Relaxed point defects in AlVO4 (P3121)

Each is one defect in a periodic cell, named by the atoms that it adds and removes. Nearby atoms may have rearranged, and its site needn't be the most stable one. Unless it was free, the lattice is the bulk crystal's, which may come from another functional.

One interstitial H atom (Al12HO48V12, charge -1), loosely relaxed in r2SCAN:
73
Lattice="10.5528 0 0 5.2764 9.139 0 0 0 11.5756" pbc="T T T"
Al 4.097 6.969 0.012
Al 9.312 7.059 0.036
Al 6.433 2.394 0.166
O 3.026 2.68 0.63
O 10.948 7.221 0.627
O 5.659 7.212 0.756
O 8.035 2.638 0.91
O 5.423 1.161 0.965
O 10.787 2.067 1.192
H 5.41 3.346 1.252
O 13.541 6.412 1.258
O 8.296 6.556 1.372
V 4.181 2.096 1.777
V 11.975 6.691 1.885
V 9.267 2.178 1.978
V 6.715 6.737 2.019
O 3.384 0.743 2.564
O 11.347 5.255 2.573
O 8.854 0.661 2.66
O 6.171 5.289 2.727
O 12.034 7.898 3.098
O 4.233 3.155 3.203
O 9.345 3.361 3.225
O 6.707 7.946 3.227
Al 2.434 0.104 3.847
Al 13.025 9.13 3.835
Al 5.103 4.478 3.869
Al 10.348 4.632 3.87
O 6.789 1.271 4.535
O 1.38 1.313 4.561
O 4.076 5.724 4.583
O 9.405 5.935 4.561
O 11.375 3.987 5.138
O 13.973 8.394 5.108
O 8.727 8.584 5.132
O 6.132 3.899 5.188
V 6.702 2.418 5.807
V 11.951 2.507 5.78
V 4.023 6.947 5.779
V 9.339 7.131 5.787
O 2.99 2.673 6.379
O 5.592 7.229 6.398
O 10.902 7.376 6.442
O 8.249 2.642 6.503
O 5.624 1.836 7.008
O 13.528 6.457 7.047
O 8.293 6.583 7.028
O 10.941 1.984 7.06
Al 4.031 2.112 7.673
Al 6.675 6.729 7.679
Al 11.95 6.794 7.729
Al 9.35 2.133 7.768
O 6.108 5.213 8.306
O 3.385 0.655 8.392
O 11.262 5.331 8.392
O 8.83 0.622 8.452
O 4.072 3.357 8.891
O 9.399 3.361 9.015
O 6.671 7.936 8.954
O 12.032 7.983 9.001
V 5.127 4.542 9.549
V 2.384 0.021 9.632
V 7.793 0.032 9.697
V 10.343 4.63 9.655
O 1.427 1.265 10.309
O 6.904 1.303 10.343
O 4.217 5.784 10.313
O 9.332 5.804 10.38
O 6.157 3.805 10.657
O 11.424 4.01 10.826
O 8.651 8.485 10.848
O 14.036 8.462 10.928
Al 11.974 2.512 11.558

One interstitial H atom (Al12HO48V12, atomic moments summing to 0.9 μB), loosely relaxed in r2SCAN:
73
Lattice="10.5528 0 0 5.2764 9.139 0 0 0 11.5756" pbc="T T T"
Al 11.807 2.265 0.067
Al 9.335 6.966 0.079
O 2.944 2.315 0.499
O 8.269 2.759 0.749
O 10.943 7.337 0.677
O 5.806 7.239 0.794
O 13.596 6.661 1.103
O 5.617 1.838 1.191
O 8.37 6.339 1.414
O 10.842 2.028 1.502
V 4.03 2.021 1.799
V 12.051 6.777 1.841
V 6.808 6.631 2.047
V 9.254 2.306 2.074
O 11.474 5.278 2.438
O 3.561 0.613 2.644
O 6.14 5.179 2.655
O 8.644 0.876 2.774
O 3.988 3.346 2.885
O 12.089 7.886 3.139
O 9.294 3.569 3.225
O 6.889 7.803 3.294
Al 4.954 4.516 3.765
Al 10.461 4.755 3.777
Al 2.533 0.01 3.935
Al 7.688 0.014 3.956
O 3.979 5.815 4.418
O 1.495 1.3 4.496
O 9.645 6.101 4.529
O 6.563 1.115 4.707
O 11.496 4.01 4.967
O 5.814 3.761 5.09
O 14.022 8.457 5.165
O 8.808 8.626 5.284
V 11.971 2.535 5.683
V 4.041 6.937 5.717
V 6.497 2.391 5.843
V 9.444 7.147 5.869
O 5.638 7.071 6.292
O 8.085 2.725 6.401
O 2.951 2.756 6.387
O 10.945 7.388 6.673
O 10.826 2.077 6.868
O 8.325 6.443 6.949
O 13.59 6.378 6.99
O 5.522 1.893 7.151
Al 9.254 2.229 7.596
Al 6.709 6.644 7.632
Al 3.897 2.195 7.76
Al 12.074 6.668 7.808
O 8.761 0.685 8.285
O 6.164 5.1 8.283
O 3.156 0.846 8.497
O 11.389 5.196 8.453
O 9.315 3.374 8.921
O 4.012 3.494 8.934
O 6.619 7.83 8.865
O 12.369 7.774 9.152
V 10.371 4.509 9.648
V 5.15 4.591 9.561
V 13.267 9.137 9.632
V 7.634 9.023 9.717
O 4.323 5.918 10.258
O 6.979 1.151 10.36
O 9.466 5.721 10.424
O 0.933 0.859 10.603
H 10.606 0.357 10.665
O 11.346 3.719 10.809
O 6.106 3.839 10.773
O 14.52 8.686 10.778
O 8.625 8.38 10.992
Al 6.738 2.421 11.55
Al 4.283 7.107 11.531

One interstitial H atom (Al27HO108V27, charge +1), loosely relaxed in r2SCAN:
163
Lattice="7.9146 -4.5695 -11.5756 0 9.139 -11.5756 7.9146 4.5695 11.5756" pbc="T T T"
O 9.361 5.887 -18.611
V 6.623 2.456 -17.396
O 8.194 2.721 -16.738
O 8.248 6.496 -16.126
Al 9.282 2.068 -15.541
Al 6.626 6.765 -15.547
Al 11.898 6.782 -15.354
O 8.695 0.613 -14.802
O 6.047 5.259 -14.848
O 11.098 5.431 -14.502
O 6.649 7.946 -14.255
O 9.418 3.259 -14.202
O 11.98 8.011 -14.124
V 7.751 0.003 -13.505
V 5.282 4.589 -13.49
V 10.244 4.478 -13.41
O 6.828 1.278 -12.824
O 4.32 5.758 -12.719
H 8.031 4.98 -12.46
O 8.917 5.469 -12.542
O 6.573 4.089 -12.399
O 8.679 8.322 -12.367
O 8.788 -0.632 -12.306
O 11.298 3.84 -12.26
O 3.511 8.474 -12.291
O 13.96 8.536 -12.201
Al 6.81 2.519 -11.59
Al 9.214 6.941 -11.478
Al 4.106 7.031 -11.516
O 10.899 6.949 -11.076
O 8.382 2.71 -10.849
O 5.665 7.313 -10.769
O 5.608 2.123 -10.392
O 8.253 -2.61 -10.297
O 13.537 6.418 -10.332
O 2.984 6.478 -10.293
O 10.943 1.904 -10.193
O 8.259 6.57 -10.083
V 4.046 2.224 -9.686
V 11.957 6.638 -9.737
V 6.693 -2.394 -9.629
V 9.376 2.166 -9.56
V 1.416 6.712 -9.637
V 6.661 6.769 -9.488
O 3.475 9.825 -8.964
O 14.006 9.844 -8.995
O 8.744 0.714 -8.931
O 11.434 5.227 -8.932
O 6.093 5.271 -8.908
O 8.702 9.854 -8.918
O 11.94 7.939 -8.626
O 6.748 -1.226 -8.378
O 4.066 3.359 -8.406
O 1.468 7.903 -8.407
O 9.415 3.365 -8.339
O 6.685 7.929 -8.238
Al 12.917 9.152 -7.81
Al 7.713 0.045 -7.677
Al 5.049 4.597 -7.667
Al 2.438 9.178 -7.708
Al 10.408 4.628 -7.636
Al 7.718 9.204 -7.619
O 11.911 10.399 -7.101
O 6.731 1.322 -7.006
O 12.001 1.327 -7.014
O 14.615 5.82 -7.025
O 4.065 5.899 -7.045
O 9.488 5.944 -6.946
O 6.697 10.447 -6.936
O 3.435 -0.631 -6.525
O 13.875 8.439 -6.518
O 8.727 -0.607 -6.403
O 6.034 3.942 -6.376
O 0.843 3.977 -6.408
O 11.398 3.963 -6.357
O 3.429 8.54 -6.405
O 8.765 8.565 -6.362
V 3.984 -2.109 -5.877
V 9.307 -2.089 -5.782
V 1.425 2.491 -5.787
V 4.034 7.061 -5.793
V 6.668 2.48 -5.747
V 11.96 2.471 -5.74
V 9.354 7.105 -5.693
O 5.574 -1.895 -5.269
O 10.859 -1.88 -5.097
O 2.988 2.696 -5.125
O 8.231 2.719 -5.094
O 13.522 2.665 -5.078
O 5.591 7.268 -5.121
O 10.874 7.361 -4.94
O 2.986 6.48 -4.564
O 13.53 6.472 -4.556
O 10.866 11.087 -4.609
O 5.642 1.884 -4.513
O 10.894 1.905 -4.525
O 8.257 6.51 -4.525
O 5.552 11.003 -4.448
Al 4.041 2.114 -3.849
Al 14.624 2.129 -3.829
Al 9.31 2.152 -3.83
Al 6.66 6.713 -3.844
Al 11.993 6.711 -3.759
Al 9.3 11.265 -3.847
O 3.42 0.623 -3.182
O 6.054 5.222 -3.158
O 8.731 9.754 -3.167
O 14.043 0.645 -3.114
O 8.681 0.662 -3.148
O 11.367 5.226 -3.095
O 4.107 3.311 -2.568
O 6.694 7.93 -2.58
O 9.388 3.344 -2.548
O 14.666 3.336 -2.548
O 9.402 12.434 -2.543
O 12.254 7.83 -2.409
V 7.679 -0.033 -1.954
V 2.468 -0.024 -1.915
V 13.006 0.068 -1.88
V 5.087 4.549 -1.917
V 10.339 4.597 -1.876
V 7.693 9.163 -1.937
O 9.35 5.848 -1.258
O 6.74 10.442 -1.315
O 1.501 1.21 -1.229
O 6.744 1.173 -1.196
O 12.061 1.341 -1.249
O 4.105 5.767 -1.212
O 6.112 3.904 -0.71
O 8.649 8.527 -0.668
O 11.31 3.99 -0.605
Al 6.698 2.433 0.027
Al 1.44 2.451 0.007
Al 9.28 7.05 0.017
Al 6.699 11.608 -0.006
Al 11.96 2.508 0.056
Al 4.076 6.948 0.068
O 8.309 2.647 0.667
O 3.027 2.684 0.702
O 13.555 2.753 0.727
O 5.655 7.243 0.731
O 10.87 7.331 0.691
O 8.283 11.823 0.696
O 5.637 1.949 1.335
O 10.899 1.888 1.313
O 8.255 6.452 1.31
V 9.328 2.145 1.946
V 4.059 2.157 1.962
V 6.699 6.684 1.977
O 11.418 5.299 2.526
O 6.105 5.226 2.646
O 8.734 9.822 2.602
O 9.366 3.396 3.11
O 4.065 3.345 3.195
O 6.763 7.862 3.212
Al 10.371 4.657 3.786
Al 5.055 4.597 3.908
Al 7.736 9.153 3.876
O 9.398 5.914 4.516
O 5.987 3.923 5.237
V 6.597 2.464 5.893
O 8.157 2.715 6.538
O 8.287 6.501 7.02
